Relaxed structures from a DFT study of Cu on Y's site in YAl3N4 (Cm)

They can include metastable forms and reference structures, such as a clean host or a free molecule. Learned potentials proposed many of the starting structures, and made any amorphous part.

A periodic cell (54 Al, 72 N and 18 Y atoms), relaxed in r2SCAN:
144
Lattice="-6.4205 -3.2708 -10.0826 -5.9223 -11.4476 0.0128 -11.8446 6.5415 0.0256" pbc="T T T"
Y -12.304 -4.902 -10.058
Y -12.314 -1.614 -10.06
Y -18.316 -9.8 -10.05
Y -24.089 -8.177 -10.011
Y -18.303 -6.555 -10.035
Y -18.245 -3.289 -10.045
N -21.683 -8.182 -8.811
N -12.252 -13.026 -8.74
N -12.159 -9.8 -8.717
N -17.946 -8.183 -8.738
N -12.168 -6.55 -8.72
N -18.075 -4.925 -8.69
N -12.183 -3.256 -8.723
N -18.1 -1.65 -8.707
N -12.165 0.028 -8.708
N -18.183 1.576 -8.73
N -15.371 -9.829 -8.588
N -9.501 -8.182 -8.614
N -15.371 -6.525 -8.584
N -21.342 -4.92 -8.583
N -9.538 -4.91 -8.615
N -15.422 -3.263 -8.591
N -9.533 -1.634 -8.611
N -15.423 0.013 -8.593
Al -10.459 -9.819 -7.983
Al -16.248 -8.179 -8.044
Al -22.362 -6.569 -8.019
Al -10.47 -6.554 -7.981
Al -16.369 -4.9 -7.955
Al -10.48 -3.271 -7.98
Al -16.395 -1.623 -7.975
Al -10.459 0.002 -7.971
Al -16.452 1.659 -8.034
Al -13.626 -9.825 -7.6
Al -13.628 -6.533 -7.597
Al -19.574 -4.911 -7.597
Al -7.783 -4.917 -7.636
Al -13.657 -3.26 -7.611
Al -19.586 -1.639 -7.601
Al -7.775 -1.629 -7.635
Al -13.654 0.008 -7.609
Al -18.857 -8.181 -7.19
N -7.642 -3.271 -6.653
N -13.534 -11.451 -6.621
N -13.561 -8.181 -6.608
N -19.369 -6.505 -6.557
N -7.645 -6.55 -6.636
N -13.521 -4.895 -6.633
N -19.455 -3.277 -6.616
N -13.521 -1.626 -6.623
N -13.453 1.597 -6.562
N -5.121 -1.647 -6.159
N -11.035 -9.816 -6.109
N -17.101 -8.182 -6.139
N -11.053 -6.554 -6.112
N -16.908 -4.866 -6.071
N -11.032 -3.279 -6.107
N -16.966 -1.614 -6.108
N -10.984 -0.035 -6.081
N -16.985 1.642 -6.138
Al -11.917 -11.46 -5.614
Al -11.937 -8.187 -5.58
Al -6.022 -6.529 -5.631
Al -11.919 -4.909 -5.6
Al -6.018 -3.271 -5.643
Al -17.843 -3.245 -5.584
Al -11.914 -1.653 -5.585
Al -17.816 -6.428 -5.472
Al -11.897 1.518 -5.475
Y -15.117 -8.194 -5.054
Y -15.057 1.643 -5.066
Y -9.102 -9.818 -5.021
Y -20.96 -6.546 -5.04
Y -9.132 -6.543 -5.019
Y -14.979 -4.891 -4.993
Y -9.108 -3.275 -5.015
Y -15.036 -1.61 -5.028
Y -9.055 -0.025 -4.99
N -8.966 -11.47 -3.685
N -8.988 -8.176 -3.677
N -14.907 -6.583 -3.707
N -8.994 -4.91 -3.662
N -14.894 -3.235 -3.678
N -14.896 0.032 -3.681
N -8.978 1.653 -3.684
N -14.896 3.264 -3.701
N -6.314 -6.534 -3.579
N -12.247 -4.909 -3.562
N -18.169 -3.254 -3.564
N -6.308 -3.277 -3.58
N -8.971 -1.659 -3.645
N -6.312 -0.006 -3.579
N -12.22 -8.184 -3.55
N -18.144 -6.543 -3.529
N -12.224 -1.633 -3.548
N -12.205 1.62 -3.519
Al -7.279 -8.169 -2.95
Al -13.204 -6.562 -2.941
Al -19.108 -4.9 -2.891
Al -7.277 -4.907 -2.942
Al -13.199 -3.261 -2.923
Al -7.256 -1.648 -2.928
Al -13.202 -0.005 -2.915
Al -7.266 1.643 -2.941
Al -13.202 3.266 -2.935
Al -10.461 -8.184 -2.56
Al -16.374 -6.547 -2.568
Al -10.477 -4.909 -2.554
Al -16.398 -3.256 -2.592
Al -4.528 -3.273 -2.598
Al -10.462 -1.638 -2.552
Al -16.385 0.009 -2.574
Al -4.532 -0.009 -2.592
Al -10.438 1.632 -2.544
N -16.291 -4.898 -1.669
N -10.331 -9.828 -1.587
N -10.368 -6.549 -1.56
N -4.419 -4.905 -1.605
N -10.36 -3.27 -1.553
N -16.269 -1.628 -1.588
N -4.406 -1.64 -1.608
N -10.32 -0.001 -1.568
N -10.337 3.274 -1.58
N -7.855 -8.174 -1.086
N -13.793 -6.536 -1.094
N -7.85 -4.909 -1.072
N -13.781 -3.273 -1.077
N -7.819 -1.638 -1.059
N -13.757 -0.007 -1.055
N -1.881 0 -1.07
N -7.827 1.643 -1.071
N -13.78 3.263 -1.082
Al -8.711 -9.825 -0.556
Al -8.735 -6.548 -0.564
Al -14.716 -4.9 -0.575
Al -8.721 -3.264 -0.557
Al -14.66 -1.642 -0.553
Al -2.787 -1.627 -0.573
Al -8.73 3.279 -0.557
Al -8.705 0.002 -0.546
Al -14.653 1.628 -0.549
Y -5.931 -8.146 -0.007
Y -5.915 -4.905 0.009
Y -11.862 3.239 0.005

A periodic cell (27 Al, 1 Cu, 36 N and 8 Y atoms, charge +4), relaxed in HSE06:
72
Lattice="0 -9.8123 0 9.1326 0 5.0285 -8.6343 -4.9061 5.0669" pbc="T T T"
Y 0.059 -6.686 0.107
Y 0.105 -2.949 0.177
N 0.751 -9.83 1.092
N 0.145 -4.83 1.185
N 2.154 -0.055 1.245
N 0.272 -8.675 1.385
Al 1.83 -4.888 2.047
Al 2.032 -8.095 2.189
Al -1.332 -4.927 2.348
Al -1.456 -8.305 2.444
Al 2.537 -1.658 2.379
Al -1.708 -11.437 2.593
N -1.157 -6.634 3.271
N -1.195 -3.23 3.308
N 4.448 -1.607 3.302
N -1.236 -9.886 3.431
N 4.726 -8.172 3.467
N 4.778 -4.915 3.468
N 1.312 -8.219 3.911
N 1.264 -4.92 3.889
N 1.367 -1.646 3.869
N 6.977 -0.048 3.921
N -4.616 -9.836 4.028
N -4.675 -6.547 3.998
N -4.688 -3.341 4.018
N 7.301 -3.241 4.043
Al -5.672 -4.956 4.338
Al 0.413 -6.576 4.401
Al 0.431 -3.265 4.387
Al -5.542 -11.474 4.476
Al 0.427 -9.861 4.455
Al -5.539 -8.203 4.488
Al 6.401 -4.913 4.513
Al 6.325 -8.104 4.571
Al 6.345 -1.729 4.588
Y -2.675 -6.567 4.988
Y 3.196 -4.952 5.022
Y -2.705 -3.313 5.043
Y -2.68 -9.82 5.149
Y 3.21 -8.219 5.089
Y 3.203 -11.473 5.209
N -2.42 -4.95 6.319
N -2.549 -11.509 6.411
N -2.519 -8.137 6.426
N 0.141 -6.598 6.427
N 3.333 -6.568 6.408
N 3.307 -3.367 6.439
N 0.125 -3.265 6.433
N -5.84 -11.444 6.531
N 0.088 -9.837 6.493
N 3.284 -9.806 6.482
N -5.805 -8.191 6.516
N 5.993 -8.21 6.529
N 6.014 -4.938 6.521
N 5.906 -1.669 6.507
Al -0.69 -4.944 6.992
Al 5.028 -6.543 7.149
Al -0.834 -11.479 7.16
Al 4.968 -9.785 7.201
Al -0.811 -8.179 7.169
Al 4.986 -3.396 7.175
Al -3.976 -8.249 7.513
Al 1.824 -6.593 7.481
Al 1.793 -3.3 7.505
Al -3.986 -11.448 7.551
Al 1.784 -9.823 7.582
Al -3.287 -4.903 7.888
N 1.929 -11.486 8.535
N 1.805 -4.959 8.464
N 1.9 -8.187 8.582
N -1.341 -11.473 9.079
Cu 0.194 -4.971 9.517

A periodic cell (27 Al, 1 Cu, 36 N and 8 Y atoms, charge +3, net moment 1 μB), relaxed in HSE06:
72
Lattice="0 -9.8123 0 9.1326 0 5.0285 -8.6343 -4.9061 5.0669" pbc="T T T"
Y 0.067 -6.695 0.086
Y 0.119 -2.907 0.189
N 0.673 -9.95 1.131
N 0.147 -4.816 1.178
N 2.138 -0.102 1.246
N 0.199 -8.668 1.299
Al 1.822 -4.9 2.046
Al 1.906 -8.154 2.138
Al -1.319 -4.924 2.342
Al -1.39 -8.308 2.427
Al 2.524 -1.642 2.38
Al -1.671 -11.419 2.601
N -1.152 -6.617 3.281
N -1.182 -3.225 3.309
N 4.439 -1.608 3.299
N -1.244 -9.877 3.467
N 4.745 -8.168 3.48
N 4.778 -4.921 3.459
N 1.297 -8.225 3.917
N 1.274 -4.921 3.896
N 1.369 -1.649 3.894
N 6.932 -9.864 3.959
N -4.624 -9.835 4.035
N -4.673 -6.544 4.008
N -4.679 -3.34 4.027
N 7.304 -3.238 4.053
Al 0.417 -6.579 4.402
Al -5.696 -4.951 4.389
Al 0.44 -3.264 4.393
Al -5.542 -11.481 4.484
Al 0.421 -9.86 4.46
Al -5.538 -8.197 4.498
Al 6.406 -4.915 4.511
Al 6.33 -8.109 4.593
Al 6.355 -1.726 4.612
Y -2.67 -6.57 4.989
Y 3.206 -4.944 5.023
Y -2.693 -3.313 5.041
Y 3.202 -8.213 5.059
Y 3.21 -11.456 5.206
Y -2.693 -9.816 5.157
N -2.41 -4.951 6.327
N -2.558 -11.514 6.411
N -2.518 -8.133 6.437
N 0.148 -6.601 6.423
N 3.346 -6.572 6.392
N 0.129 -3.259 6.425
N 3.331 -3.349 6.424
N -5.872 -11.478 6.535
N 0.089 -9.835 6.507
N 3.296 -9.784 6.479
N -5.807 -8.197 6.524
N 6.017 -4.935 6.523
N 5.926 -1.663 6.53
N 6.007 -8.201 6.552
Al -0.675 -4.944 6.997
Al -0.839 -11.479 7.162
Al 4.98 -9.767 7.206
Al -0.807 -8.175 7.177
Al 5.032 -6.548 7.155
Al 4.996 -3.39 7.186
Al -4.008 -11.468 7.547
Al -3.986 -8.244 7.514
Al 1.842 -6.58 7.477
Al 1.815 -3.298 7.496
Al 1.795 -9.812 7.582
Al -3.281 -4.904 7.902
N 1.847 -4.944 8.424
N 1.946 -11.48 8.514
N 1.906 -8.174 8.585
N -1.345 -11.473 9.075
Cu 0.185 -4.953 9.363

A periodic cell (27 Al, 1 Cu, 36 N and 8 Y atoms, charge +2), relaxed in HSE06:
72
Lattice="0 -9.8123 0 9.1326 0 5.0285 -8.6343 -4.9061 5.0669" pbc="T T T"
Y 0.042 -6.836 0.157
Y 0.043 -2.967 0.156
N 0.132 -4.903 1.11
N 0.168 -10.452 1.443
N 0.173 -9.164 1.453
Al 1.806 -4.905 2.003
Al 2.108 -8.302 2.123
Al 2.115 -1.51 2.126
Al -1.329 -4.905 2.29
Al -1.518 -11.303 2.493
Al -1.514 -8.32 2.493
N -1.126 -6.612 3.217
N -1.126 -3.196 3.217
N 4.765 -4.906 3.418
N 4.693 -8.193 3.476
N 4.691 -1.619 3.475
N -1.351 -9.812 3.609
N 1.288 -8.23 3.854
N 1.294 -4.905 3.861
N 1.29 -1.58 3.853
N -4.707 -9.811 4.009
N -4.597 -6.549 3.979
N -4.598 -3.261 3.978
Al 0.44 -6.556 4.362
Al 0.439 -3.254 4.361
Al -5.562 -11.476 4.468
Al 0.351 -9.812 4.525
Al 6.336 -8.199 4.47
Al -5.561 -8.148 4.469
Al -5.504 -4.906 4.496
Al 6.413 -4.905 4.478
Al 6.335 -1.613 4.469
Y -2.607 -6.557 4.98
Y 3.225 -4.909 5.014
Y -2.608 -3.259 4.981
Y 3.184 -11.437 5.097
Y 3.183 -8.188 5.093
Y -2.837 -9.815 5.211
N -2.509 -4.909 6.311
N -2.548 -11.525 6.435
N -2.547 -8.104 6.434
N 0.121 -6.546 6.434
N 3.33 -6.529 6.395
N 0.122 -3.268 6.435
N 3.33 -3.288 6.396
N -5.907 -11.502 6.499
N 5.979 -11.411 6.508
N 0.092 -9.813 6.532
N 3.265 -9.812 6.457
N 5.981 -8.212 6.51
N -5.906 -8.119 6.5
N -5.61 -4.905 6.536
N 6.01 -4.905 6.485
Al 5.038 -6.527 7.132
Al -0.822 -4.907 7.099
Al 5.037 -3.286 7.132
Al -0.824 -11.475 7.176
Al 4.967 -9.811 7.178
Al -0.824 -8.151 7.176
Al 1.842 -6.518 7.511
Al -3.904 -4.905 7.514
Al 1.842 -3.296 7.512
Al -3.995 -11.483 7.565
Al 1.793 -9.813 7.604
Al -3.993 -8.143 7.565
N 1.992 -4.907 8.547
N 1.893 -11.49 8.563
N 1.894 -8.137 8.563
N -1.442 -4.905 8.969
N -1.336 -11.484 9.082
N -1.336 -8.138 9.082
Cu 0.384 -4.905 9.574

A periodic cell (27 Al, 1 Cu, 36 N and 8 Y atoms, charge +1, net moment 3 μB), relaxed in HSE06:
72
Lattice="0 -9.8123 0 9.1326 0 5.0285 -8.6343 -4.9061 5.0669" pbc="T T T"
Cu 0.004 -9.812 0.005
N 0.133 -8.421 1.248
N 0.134 -1.391 1.245
N 0.141 -4.905 1.265
Al 1.885 -8.244 2.055
Al 1.839 -4.904 2.056
Al 1.884 -1.564 2.055
Al -1.376 -11.387 2.413
Al -1.378 -8.241 2.414
Al -1.336 -4.907 2.393
N -1.193 -6.575 3.359
N 4.714 -4.908 3.424
N -1.193 -3.239 3.359
N -1.232 -9.814 3.453
N 4.761 -8.192 3.468
N 4.759 -1.624 3.468
N 1.301 -8.186 3.902
N 1.288 -4.903 3.923
N 1.299 -1.621 3.902
N -4.645 -9.809 3.969
N -4.643 -6.518 3.997
N -4.643 -3.288 3.996
Al 0.414 -6.548 4.417
Al 0.413 -3.259 4.417
Al -5.53 -11.45 4.48
Al 0.397 -9.81 4.454
Al -5.529 -8.169 4.48
Al 6.367 -8.154 4.496
Al 6.34 -4.904 4.453
Al 6.366 -1.653 4.496
Al -5.555 -4.904 4.559
Y 3.219 -8.159 5.046
Y -2.668 -6.522 5.037
Y 3.21 -4.906 5.04
Y -2.668 -3.293 5.037
Y 3.217 -1.652 5.047
Y -8.61 -11.534 5.074
Y -2.722 -9.812 5.066
Y -8.61 -8.089 5.072
N -2.571 -11.472 6.383
N 3.328 -9.813 6.367
N -2.572 -8.154 6.383
N 3.314 -6.518 6.424
N -2.498 -4.907 6.439
N 3.315 -3.294 6.425
N -5.851 -11.472 6.518
N 0.094 -9.811 6.489
N 6.001 -8.175 6.501
N -5.852 -8.147 6.518
N 0.115 -6.552 6.483
N 6.006 -4.904 6.494
N 0.116 -3.258 6.484
N 6.003 -1.633 6.5
N -5.732 -4.904 6.562
Al -0.859 -11.445 7.132
Al 5.027 -9.811 7.125
Al -0.859 -8.177 7.131
Al 5.038 -6.521 7.146
Al -0.769 -4.904 7.136
Al 5.039 -3.288 7.146
Al -4.031 -11.466 7.519
Al 1.855 -9.814 7.496
Al -4.032 -8.162 7.519
Al 1.826 -6.559 7.521
Al -3.996 -4.908 7.531
Al 1.826 -3.257 7.522
N 1.979 -11.44 8.489
N 1.979 -8.188 8.489
N 1.857 -4.908 8.612
N -1.393 -11.439 9.014
N -1.394 -8.179 9.013
N -1.279 -4.903 9.055

A periodic cell (27 Al, 1 Cu, 36 N and 8 Y atoms, net moment 2 μB), relaxed in HSE06:
72
Lattice="0 -9.8123 0 9.1326 0 5.0285 -8.6343 -4.9061 5.0669" pbc="T T T"
N 0.125 -8.42 1.278
N 0.142 -4.906 1.251
N 0.125 -1.39 1.278
Al 1.844 -8.26 2.066
Al 1.831 -4.905 2.053
Al 1.844 -1.549 2.066
Al -1.345 -11.374 2.427
Al -1.346 -8.25 2.427
Al -1.321 -4.906 2.394
N -1.187 -6.567 3.368
N 4.719 -4.907 3.419
N -1.186 -3.244 3.367
N -1.243 -9.812 3.495
N 4.765 -8.197 3.462
N 4.765 -1.618 3.46
N 1.302 -8.191 3.935
N 1.29 -4.904 3.926
N 1.302 -1.619 3.936
N -4.655 -9.809 3.973
N -4.645 -6.52 3.987
N -4.645 -3.286 3.986
Al 0.413 -6.551 4.432
Al 0.413 -3.258 4.432
Al -5.536 -11.456 4.477
Al 0.393 -9.811 4.481
Al -5.536 -8.164 4.478
Al 6.385 -8.187 4.481
Al -5.589 -4.904 4.53
Al 6.348 -4.905 4.451
Al 6.385 -1.623 4.481
Y 3.23 -8.168 5.045
Y -2.673 -6.53 5.027
Y 3.213 -4.907 5.032
Y -2.674 -3.286 5.027
Y 3.231 -1.642 5.045
Y -8.609 -11.564 5.078
Y -2.741 -9.812 5.082
Y -8.609 -8.058 5.079
N -2.571 -11.477 6.389
N 3.335 -9.812 6.378
N -2.571 -8.15 6.389
N 3.329 -6.524 6.403
N -2.514 -4.907 6.406
N 3.328 -3.288 6.403
N -5.855 -11.476 6.523
N 0.092 -9.811 6.508
N 6.011 -8.182 6.504
N -5.856 -8.145 6.523
N 0.109 -6.549 6.479
N 6.014 -4.904 6.493
N 0.109 -3.261 6.481
N 6.011 -1.627 6.503
N -5.744 -4.904 6.558
Al -0.859 -11.452 7.137
Al 5.039 -9.81 7.13
Al -0.858 -8.171 7.138
Al 5.046 -6.53 7.136
Al 5.044 -3.28 7.135
Al -0.794 -4.905 7.154
Al -4.036 -11.474 7.519
Al 1.858 -9.812 7.504
Al -4.036 -8.153 7.518
Al 1.837 -6.531 7.515
Al -4.003 -4.907 7.514
Al 1.837 -3.282 7.515
N 1.98 -11.448 8.482
N 1.98 -8.177 8.483
N 1.855 -4.907 8.562
N -1.395 -11.446 9.016
N -1.394 -8.175 9.016
N -1.26 -4.905 9.045
Cu 0.49 -4.905 10.029

A periodic cell (27 Al, 1 Cu, 36 N and 8 Y atoms, charge -1, net moment 1 μB), relaxed in HSE06:
72
Lattice="0 -9.8123 0 9.1326 0 5.0285 -8.6343 -4.9061 5.0669" pbc="T T T"
N 0.145 -8.359 1.281
N 0.144 -4.907 1.262
N 0.147 -1.452 1.281
Al 1.832 -8.252 2.053
Al 1.835 -4.905 2.051
Al 1.834 -1.558 2.053
Al -1.317 -8.239 2.409
Al -1.316 -4.907 2.405
Al -1.315 -1.573 2.407
N -1.192 -6.56 3.386
N 4.715 -4.907 3.421
N -1.19 -3.252 3.385
N -1.23 -9.813 3.482
N 4.741 -8.182 3.452
N 4.741 -1.632 3.451
N 1.299 -8.184 3.945
N 1.291 -4.904 3.93
N 1.299 -1.624 3.946
N -4.643 -9.809 3.968
N -4.637 -6.528 3.982
N -4.637 -3.278 3.981
Al 0.407 -6.548 4.445
Al 6.346 -4.904 4.449
Al 0.407 -3.26 4.444
Al -5.529 -11.454 4.475
Al 0.398 -9.811 4.476
Al -5.529 -8.167 4.476
Al 6.374 -8.206 4.465
Al -5.603 -4.904 4.522
Al 6.374 -1.601 4.465
Y 3.224 -8.169 5.042
Y -2.681 -6.53 5.029
Y 3.215 -4.906 5.035
Y -2.68 -3.284 5.028
Y 3.226 -1.642 5.043
Y -8.61 -11.556 5.066
Y -2.726 -9.812 5.068
Cu 9.057 -9.812 5.055
Y -8.609 -8.068 5.067
N -2.57 -11.468 6.387
N 3.346 -9.812 6.374
N -2.57 -8.159 6.387
N 3.338 -6.527 6.395
N -2.532 -4.907 6.39
N 3.338 -3.285 6.396
N -5.839 -11.463 6.517
N 0.095 -9.811 6.512
N -5.838 -8.158 6.518
N 6.014 -8.179 6.507
N 0.105 -6.544 6.493
N 6.02 -4.904 6.494
N 0.106 -3.266 6.494
N 6.015 -1.629 6.505
N -5.743 -4.904 6.563
Al -0.859 -11.455 7.139
Al 5.053 -9.81 7.124
Al -0.858 -8.167 7.139
Al 5.051 -6.535 7.133
Al 5.051 -3.274 7.133
Al -0.825 -4.904 7.183
Al -4.042 -11.468 7.513
Al 1.869 -9.814 7.502
Al -4.042 -8.159 7.513
Al 1.854 -6.509 7.533
Al -4.007 -4.907 7.517
Al 1.853 -3.306 7.533
N 1.995 -11.449 8.475
N 1.995 -8.178 8.475
N 1.905 -4.908 8.558
N -1.407 -11.446 9.011
N -1.407 -8.172 9.012
N -1.357 -4.902 9.026

A periodic cell (27 Al, 1 Cu, 36 N and 8 Y atoms, charge -2), relaxed in HSE06:
72
Lattice="0 -9.8123 0 9.1326 0 5.0285 -8.6343 -4.9061 5.0669" pbc="T T T"
N 0.156 -8.293 1.312
N 0.138 -4.906 1.254
N 0.156 -1.516 1.309
Al 1.82 -8.248 2.048
Al 1.824 -4.905 2.043
Al 1.82 -1.561 2.047
Al -1.297 -8.236 2.402
Al -1.306 -4.906 2.409
Al -1.296 -1.575 2.4
N 4.733 -8.174 3.448
N -1.202 -6.551 3.408
N 4.713 -4.907 3.429
N -1.201 -3.26 3.407
N 4.732 -1.642 3.448
N -1.227 -9.813 3.487
N 1.285 -4.904 3.931
N -4.638 -9.809 3.966
N 1.301 -8.184 3.963
N -4.637 -6.532 3.983
N -4.635 -3.275 3.982
N 1.301 -1.625 3.964
Al -5.528 -11.453 4.477
Al 0.399 -9.811 4.476
Al -5.529 -8.168 4.477
Al 6.376 -8.212 4.466
Al 0.401 -6.55 4.452
Al -5.616 -4.904 4.527
Al 6.346 -4.905 4.455
Al 0.4 -3.259 4.451
Al 6.376 -1.598 4.466
Y 3.23 -8.169 5.041
Y -2.689 -6.533 5.037
Y 3.21 -4.906 5.038
Y -2.686 -3.281 5.036
Y 3.231 -1.641 5.041
Y -8.613 -11.585 5.059
Y -2.721 -9.814 5.061
Y -8.613 -8.037 5.059
N -2.57 -11.46 6.388
N 3.354 -9.811 6.373
N -2.57 -8.168 6.388
N 3.347 -6.531 6.386
N -2.533 -4.908 6.384
N 3.346 -3.281 6.387
N -5.823 -11.454 6.517
N 0.096 -9.811 6.519
N -5.822 -8.168 6.517
N 6.014 -8.177 6.511
N 0.103 -6.546 6.499
N 6.019 -4.904 6.499
N 0.104 -3.265 6.5
N 6.014 -1.631 6.509
N -5.734 -4.905 6.571
Al -0.862 -11.456 7.144
Al 5.061 -9.81 7.122
Al -0.863 -8.168 7.144
Al 5.055 -6.537 7.134
Al 5.054 -3.271 7.134
Al -0.83 -4.906 7.205
Al -4.045 -11.462 7.513
Al 1.877 -9.813 7.505
Al -4.045 -8.165 7.513
Al 1.861 -6.505 7.536
Al -3.999 -4.907 7.525
Al 1.86 -3.307 7.537
N 2.011 -11.447 8.466
N 2.01 -8.178 8.465
N 1.949 -4.907 8.513
N -1.423 -11.446 9.008
N -1.423 -8.176 9.008
N -1.429 -4.905 9.004
Cu 0.406 -4.901 10.018

A periodic cell (27 Al, 1 Cu, 36 N and 8 Y atoms, charge +2, net moment 2 μB), relaxed in HSE06:
72
Lattice="0 -9.8123 0 9.1326 0 5.0285 -8.6343 -4.9061 5.0669" pbc="T T T"
Y 0.043 -6.817 0.156
Y 0.045 -2.991 0.155
N 0.135 -4.904 1.134
N 0.155 -9.088 1.375
N 0.155 -0.724 1.375
Al 1.81 -4.904 2.013
Al 2.022 -8.323 2.109
Al 2.021 -1.485 2.109
Al -1.329 -4.907 2.301
Al -1.463 -11.295 2.465
Al -1.464 -8.332 2.465
N -1.123 -6.616 3.223
N -1.123 -3.199 3.225
N 4.751 -4.908 3.411
N 4.713 -8.194 3.476
N 4.711 -1.623 3.477
N -1.318 -9.814 3.591
N 1.299 -8.222 3.881
N 1.298 -4.904 3.873
N 1.297 -1.586 3.881
N -4.699 -9.809 4.012
N -4.597 -6.543 3.987
N -4.599 -3.265 3.985
Al 0.446 -6.557 4.362
Al 0.445 -3.251 4.362
Al -5.556 -11.473 4.482
Al 0.366 -9.81 4.524
Al 6.328 -8.174 4.485
Al -5.556 -8.148 4.483
Al -5.492 -4.905 4.524
Al 6.401 -4.904 4.469
Al 6.327 -1.633 4.485
Y -2.603 -6.556 4.978
Y 3.227 -4.908 5.023
Y -2.605 -3.258 4.979
Y 3.193 -11.433 5.087
Y 3.196 -8.193 5.086
Y -2.812 -9.814 5.192
N -2.511 -4.907 6.333
N -2.555 -11.522 6.428
N -2.557 -8.105 6.427
N 0.123 -6.542 6.45
N 3.328 -6.529 6.406
N 0.125 -3.268 6.45
N 3.328 -3.287 6.407
N -5.917 -11.512 6.508
N 0.087 -9.811 6.537
N 3.273 -9.813 6.451
N 5.989 -8.205 6.51
N -5.917 -8.108 6.509
N -5.629 -4.904 6.546
N 6.01 -4.904 6.484
N 5.99 -1.604 6.507
Al 5.043 -6.527 7.135
Al -0.812 -4.904 7.051
Al 5.043 -3.283 7.135
Al -0.834 -11.466 7.179
Al 4.978 -9.811 7.173
Al -0.836 -8.157 7.179
Al -4.022 -11.489 7.546
Al -4.023 -8.14 7.546
Al 1.85 -6.54 7.519
Al -3.929 -4.909 7.518
Al 1.85 -3.28 7.52
Al 1.801 -9.816 7.595
N 1.905 -11.487 8.563
N 1.905 -8.145 8.563
N 1.976 -4.91 8.59
N -1.419 -4.902 9.025
N -1.338 -11.478 9.079
N -1.338 -8.141 9.079
Cu 0.362 -4.908 9.535

A periodic cell (27 Al, 1 Cu, 36 N and 8 Y atoms, charge +1, net moment 1 μB), relaxed in HSE06:
72
Lattice="0 -9.8123 0 9.1326 0 5.0285 -8.6343 -4.9061 5.0669" pbc="T T T"
Y 0.042 -6.85 0.143
Y 0.044 -2.953 0.142
N 0.131 -4.903 1.11
N 0.153 -9.095 1.413
N 0.154 -0.726 1.42
Al 1.793 -4.904 2.005
Al 1.984 -8.34 2.115
Al 1.982 -1.471 2.117
Al -1.315 -4.907 2.291
Al -1.436 -11.284 2.469
Al -1.439 -8.345 2.468
N -1.109 -6.615 3.217
N -1.109 -3.201 3.222
N 4.751 -4.908 3.404
N 4.713 -8.195 3.474
N 4.713 -1.622 3.475
N -1.33 -9.814 3.625
N 1.298 -11.399 3.913
N 1.298 -8.223 3.909
N 1.299 -4.905 3.875
N -4.708 -9.809 4.018
N -4.59 -6.548 3.982
N -4.593 -3.259 3.981
Al 0.446 -6.557 4.378
Al 0.446 -3.252 4.382
Al -5.562 -11.478 4.48
Al 0.362 -9.811 4.544
Al 6.345 -8.204 4.471
Al -5.561 -8.142 4.481
Al -5.508 -4.905 4.512
Al 6.407 -4.904 4.467
Al 6.345 -1.604 4.471
Y -2.594 -6.561 4.967
Y 3.233 -4.905 5.02
Y -2.597 -3.255 4.968
Y 3.204 -11.426 5.085
Y 3.203 -8.198 5.084
Y -2.83 -9.815 5.205
N -2.526 -4.908 6.297
N -2.56 -11.526 6.431
N -2.562 -8.103 6.431
N 0.111 -6.543 6.441
N 3.338 -6.535 6.392
N 0.114 -3.269 6.444
N 3.337 -3.278 6.393
N -5.93 -11.517 6.51
N 6.001 -11.411 6.517
N 3.28 -9.812 6.46
N 5.999 -8.211 6.518
N -5.928 -8.103 6.512
N 6.013 -4.904 6.484
N 0.084 -9.811 6.551
N -5.637 -4.905 6.552
Al 5.048 -6.535 7.129
Al -0.84 -4.905 7.107
Al 5.048 -3.275 7.129
Al -0.836 -11.474 7.179
Al 4.989 -9.811 7.179
Al -0.837 -8.15 7.179
Al -4.029 -11.497 7.548
Al -4.03 -8.131 7.548
Al 1.849 -6.515 7.514
Al -3.924 -4.909 7.51
Al 1.849 -3.302 7.516
Al 1.803 -9.815 7.601
N 2.016 -4.909 8.528
N 1.906 -11.491 8.555
N 1.906 -8.138 8.555
N -1.453 -4.903 8.96
N -1.341 -11.478 9.077
N -1.34 -8.141 9.077
Cu 0.391 -4.9 9.552

A periodic cell (27 Al, 1 Cu, 36 N and 8 Y atoms, charge +3, net moment 1 μB), relaxed in DD-RSH-CAM:
72
Lattice="0 -9.8123 0 9.1326 0 5.0285 -8.6343 -4.9061 5.0669" pbc="T T T"
Y 0.068 -6.701 0.081
Y 0.12 -2.928 0.175
N 0.684 -9.938 1.156
N 0.143 -4.822 1.182
N 0.209 -8.668 1.294
N 2.128 -0.097 1.263
Al 1.819 -4.899 2.044
Al 1.904 -8.145 2.139
Al -1.321 -4.928 2.344
Al -1.384 -8.317 2.43
Al 2.529 -1.641 2.383
Al -1.674 -11.431 2.614
N -1.147 -6.622 3.281
N -1.184 -3.234 3.32
N 4.432 -1.608 3.297
N -1.239 -9.886 3.467
N 4.754 -8.169 3.487
N 4.781 -4.92 3.459
N 1.294 -8.223 3.917
N 1.271 -4.916 3.894
N 1.372 -1.644 3.896
N 6.909 -9.867 3.962
N -4.623 -9.832 4.031
N 7.287 -6.569 4.011
N -4.672 -6.539 4.007
N -4.683 -3.342 4.028
N 7.299 -3.235 4.052
Al 0.418 -6.578 4.396
Al -5.702 -4.95 4.391
Al 0.442 -3.257 4.387
Al -5.54 -11.479 4.48
Al 0.421 -9.859 4.459
Al -5.536 -8.193 4.493
Al 6.403 -4.915 4.51
Al 6.331 -8.111 4.601
Al 6.357 -1.725 4.623
Y -2.669 -6.575 4.987
Y 3.206 -4.94 5.022
Y -2.699 -3.309 5.048
Y 3.203 -8.212 5.057
Y 3.208 -11.456 5.206
Y -2.693 -9.816 5.16
N -2.41 -4.953 6.328
N -2.558 -11.511 6.413
N -2.524 -8.131 6.436
N 0.151 -6.598 6.424
N 3.347 -6.572 6.388
N 0.132 -3.255 6.426
N 3.331 -3.347 6.421
N -5.872 -11.472 6.537
N 0.084 -9.832 6.517
N 3.299 -9.786 6.473
N -5.811 -8.195 6.521
N 6.015 -4.934 6.528
N 5.93 -1.669 6.539
N 6.008 -8.2 6.562
Al -0.674 -4.94 6.972
Al -0.842 -11.479 7.164
Al 4.978 -9.768 7.202
Al -0.815 -8.168 7.172
Al 5.03 -6.546 7.152
Al 4.991 -3.392 7.187
Al -3.985 -8.241 7.518
Al 1.85 -6.579 7.476
Al 1.821 -3.305 7.497
Al -3.998 -11.471 7.557
Al 1.802 -9.818 7.576
Al -3.283 -4.907 7.9
N 1.856 -4.948 8.423
N 1.953 -11.483 8.512
N 1.913 -8.18 8.578
Cu 0.167 -4.937 9.313
